Relaxed structures: R-3m AgScO2(0001) on Fdd2 PdF4(110)

4 cells of AgScO2(0001) on 1 of PdF4(110), with [1-100] along [001]; the film is strained by +2.4% and +0.8% in the plane and −0.6% along its normal. The learned potential PET-MAD placed the film on the substrate, for up to three pairs of terminations. DFT then relaxed up to 6 Å on each side of the interface, with the rest of the substrate held and the rest of the film rigid, and the same atoms of each slab alone.

The interface (12 Ag, 56 F, 24 O, 14 Pd and 12 Sc atoms), relaxed in r2SCAN+rVV10:
118
Lattice="5.5862 0 0 0 6.555 0 0 0 56" pbc="T T F"
F 5.558 5.592 7.604
F 0.202 2.624 8.031
F 1.391 0.596 9.3
F 4.187 0.557 9.252
Pd 5.474 5.806 9.434
Pd 1.308 2.524 9.491
F 1.379 4.456 9.636
F 4.205 4.477 9.588
F 0.026 2.358 10.81
F 2.751 2.415 10.873
F 5.54 6.055 11.42
F 2.829 6.071 11.466
F 1.425 3.988 12.603
F 4.183 4.016 12.604
Pd 2.697 2.67 12.798
Pd 4.101 5.946 12.792
F 1.429 1.347 12.987
F 4.187 1.323 12.96
F 0.002 5.831 14.148
F 2.838 5.821 14.139
F 0.045 2.937 14.729
F 2.795 2.927 14.721
F 1.398 0.868 15.896
F 4.235 0.86 15.886
Pd 1.314 2.8 16.072
Pd 5.503 6.078 16.072
F 1.398 4.732 16.248
F 4.235 4.741 16.258
F 0.045 2.663 17.415
F 2.795 2.673 17.423
F 0.002 6.324 17.997
F 2.838 6.334 18.005
F 1.442 4.256 19.161
F 4.191 4.265 19.171
Pd 2.71 2.919 19.347
Pd 4.107 6.197 19.347
F 1.442 1.583 19.533
F 4.191 1.574 19.523
F 0.002 6.07 20.698
F 2.838 6.06 20.69
F 0.045 3.176 21.28
F 2.795 3.166 21.272
F 1.398 1.107 22.447
F 4.235 1.098 22.437
Pd 1.314 3.039 22.623
Pd 5.503 6.316 22.623
F 1.398 4.971 22.799
F 4.235 4.979 22.808
F 0.045 2.902 23.965
F 2.795 2.912 23.973
F 0.002 0.008 24.547
F 2.838 0.018 24.555
F 1.458 4.498 25.725
F 4.2 4.514 25.695
Pd 2.726 3.171 25.9
Pd 4.112 6.44 25.889
F 1.458 1.848 26.129
F 4.194 1.812 26.101
F 5.571 6.313 27.241
F 2.874 6.304 27.26
F 2.845 3.451 27.832
F 5.584 3.458 27.942
F 1.451 1.415 29.026
Pd 5.564 0.043 29.176
F 4.141 1.339 29.2
Pd 1.433 3.383 29.233
F 1.505 5.348 29.39
F 4.16 5.267 29.54
F 0.155 3.292 30.645
F 0.158 0.327 31.033
Ag 2.996 0.826 30.997
Ag 3.346 3.967 31.064
O 4.599 1.842 32.719
O 2.067 3.461 32.676
O 4.594 5.023 32.661
O 2.04 0.191 32.781
Sc 0.044 0.176 33.401
Sc 0.064 3.446 33.493
Sc 2.863 5.113 33.837
Sc 2.876 1.82 33.853
O 0.935 5.093 34.646
O 3.88 0.174 34.719
O 0.944 1.844 34.658
O 3.841 3.474 34.736
Ag 3.793 0.186 36.733
Ag 0.999 1.825 36.733
Ag 3.793 3.463 36.733
Ag 0.999 5.102 36.733
O 3.796 0.186 38.799
O 1.002 1.825 38.799
O 3.796 3.463 38.799
O 1.002 5.102 38.799
Sc 1.93 0.185 39.81
Sc 4.723 1.824 39.81
Sc 1.93 3.463 39.81
Sc 4.723 5.102 39.81
O 0.065 0.185 40.82
O 2.858 1.823 40.82
O 0.065 3.462 40.82
O 2.858 5.101 40.82
Ag 0.068 0.186 42.887
Ag 2.861 1.825 42.887
Ag 0.068 3.463 42.887
Ag 2.861 5.102 42.887
O 0.04 0.189 44.939
O 2.89 1.828 44.949
O 0.04 3.467 44.939
O 2.89 5.106 44.949
Sc 1.019 1.83 45.888
Sc 1.019 5.107 45.888
Sc 3.765 0.192 45.997
Sc 3.765 3.47 45.997
O 1.913 0.19 46.92
O 1.913 3.467 46.92
O 4.736 1.828 47.005
O 4.736 5.106 47.005
Ag 0.156 0.184 48.356
Ag 0.156 3.461 48.356

The strained slab of R-3m AgScO2(0001) alone (12 Ag, 24 O and 12 Sc atoms), relaxed in r2SCAN+rVV10:
48
Lattice="5.5862 0 0 0 6.555 0 0 0 30.24" pbc="T T F"
Ag 3.668 0.243 6.534
Ag 3.668 3.513 6.534
O 4.689 1.878 7.902
O 4.687 5.155 7.9
O 1.945 0.239 8.003
O 1.945 3.516 8.003
Sc 0.084 0.239 8.91
Sc 0.084 3.517 8.91
Sc 2.828 1.878 9.057
Sc 2.828 5.155 9.054
O 3.814 0.238 9.986
O 0.948 1.877 9.972
O 3.814 3.517 9.986
O 0.948 5.155 9.972
Ag 3.776 0.235 12.045
Ag 0.983 1.874 12.045
Ag 3.776 3.513 12.045
Ag 0.983 5.152 12.045
O 3.779 0.235 14.111
O 0.986 1.874 14.111
O 3.779 3.513 14.111
O 0.986 5.152 14.111
Sc 1.914 0.235 15.122
Sc 4.707 1.874 15.122
Sc 1.914 3.512 15.122
Sc 4.707 5.151 15.122
O 0.048 0.234 16.132
O 2.842 1.873 16.132
O 0.048 3.512 16.132
O 2.842 5.15 16.132
Ag 0.052 0.235 18.199
Ag 2.845 1.874 18.199
Ag 0.052 3.513 18.199
Ag 2.845 5.152 18.199
O 0.023 0.239 20.251
O 2.873 1.878 20.261
O 0.023 3.516 20.251
O 2.873 5.155 20.261
Sc 1.002 1.879 21.2
Sc 1.002 5.157 21.2
Sc 3.748 0.242 21.309
Sc 3.748 3.519 21.309
O 1.897 0.239 22.231
O 1.897 3.517 22.231
O 4.719 1.878 22.317
O 4.719 5.155 22.317
Ag 0.14 0.233 23.668
Ag 0.14 3.51 23.668
